Relaxed crystal structures

SiS (Pnma), relaxed in r2SCAN:
{"group": "Pnma", "cell": {"a": 10.276, "b": 3.302, "c": 4.709}, "sites": [["Si", "4c", 0.1232, 0.25, 0.0646], ["S", "4c", 0.3417, 0.25, 0.8857]]}
